Relaxed structures: Pm-3m RbCaF3(110) on Pm-3m KHgF3(110)

1 cell of RbCaF3(110) on 1 of KHgF3(110), with [001] along [001]; the film is strained by +1.6% and +1.6% in the plane and −1.2% along its normal. The learned potential PET-MAD placed the film on the substrate, for up to three pairs of terminations. DFT then relaxed up to 6 Å on each side of the interface, with the rest of the substrate held and the rest of the film rigid, and the same atoms of each slab alone.

The interface (6 Ca, 39 F, 7 Hg, 7 K and 6 Rb atoms), relaxed in r2SCAN+rVV10:
65
Lattice="4.5102 0 0 0 6.3784 0 0 0 53.76" pbc="T T F"
F 2.228 4.516 7.241
Hg 2.228 2.753 8.324
K 4.494 5.486 8.471
F 2.233 0.726 8.935
F 4.484 2.789 9.024
F 2.209 4.4 10.139
Hg 2.244 0.018 11.187
F 4.497 0.139 11.43
K 4.488 3.283 11.595
F 2.255 1.595 12.844
F 2.255 4.784 12.844
K 0 0 14.438
F 0 3.189 14.438
Hg 2.255 3.189 14.438
F 2.255 1.595 16.033
F 2.255 4.784 16.033
F 0 0 17.628
Hg 2.255 0 17.628
K 0 3.189 17.628
F 2.255 1.595 19.222
F 2.255 4.784 19.222
K 0 0 20.817
F 0 3.189 20.817
Hg 2.255 3.189 20.817
F 2.255 1.595 22.412
F 2.255 4.784 22.412
K 4.492 3.074 23.741
F 4.501 0.247 23.932
Hg 2.246 6.279 24.049
F 2.233 4.099 25.011
F 2.241 0.738 26.093
F 4.489 3.192 26.764
Hg 2.234 2.94 26.918
K 4.493 5.933 27.012
F 2.234 4.87 28.263
F 2.224 1.813 28.843
F 4.484 6.216 29.896
Rb 4.48 3.156 29.989
Ca 2.229 6.275 29.991
F 2.227 4.549 31.41
F 2.229 1.282 31.719
Ca 2.226 3.052 33.068
F 4.481 3.095 33.071
Rb 4.482 6.263 33.116
F 2.225 1.469 34.624
F 2.225 4.658 34.624
Rb 4.48 3.064 36.174
Ca 2.225 6.253 36.174
F 4.48 6.253 36.174
F 2.225 1.469 37.724
F 2.225 4.658 37.724
Ca 2.225 3.064 39.274
F 4.48 3.064 39.274
Rb 4.48 6.253 39.274
F 2.225 1.469 40.825
F 2.225 4.658 40.825
Rb 4.483 3.016 42.313
Ca 2.228 6.236 42.396
F 4.482 6.297 42.378
F 2.224 4.377 43.65
F 2.225 1.28 44.15
Ca 2.229 3.15 45.438
Rb 4.481 6.167 45.4
F 4.483 2.837 45.501
F 2.225 5.028 46.483

The strained slab of Pm-3m RbCaF3(110) alone (6 Ca, 18 F and 6 Rb atoms), relaxed in r2SCAN+rVV10:
30
Lattice="4.5102 0 0 0 6.3784 0 0 0 30.72" pbc="T T F"
F 2.222 1.851 6.628
F 4.476 6.049 7.613
Rb 4.477 3.007 7.658
Ca 2.22 6.351 7.653
F 2.22 4.478 8.936
F 2.218 1.185 9.45
Ca 2.221 3.054 10.682
F 4.475 3.096 10.7
Rb 4.474 6.226 10.774
F 2.222 1.475 12.252
F 2.222 4.664 12.252
Rb 4.477 3.07 13.802
Ca 2.222 6.259 13.802
F 4.477 6.259 13.802
F 2.222 1.475 15.352
F 2.222 4.664 15.352
Ca 2.222 3.07 16.903
F 4.477 3.07 16.903
Rb 4.477 6.259 16.903
F 2.222 1.475 18.453
F 2.222 4.664 18.453
Rb 4.479 3.022 19.941
Ca 2.224 6.242 20.025
F 4.479 6.303 20.007
F 2.22 4.383 21.278
F 2.222 1.286 21.779
Rb 4.477 6.173 23.029
F 4.479 2.843 23.129
Ca 2.225 3.156 23.066
F 2.221 5.034 24.111
